Relaxed crystal structures

Zr3WN6 (I213), relaxed in r2SCAN:
{"group": "I2_13", "cell": {"a": 10.002}, "sites": [["W", "8a", 0.255, 0.255, 0.255], ["Zr", "12b", 0.4554, 0, 0.25], ["Zr", "12b", 0.9606, 0, 0.25], ["N", "24c", 0.3841, 0.168, 0.3779], ["N", "24c", 0.115, 0.3369, 0.1201]]}
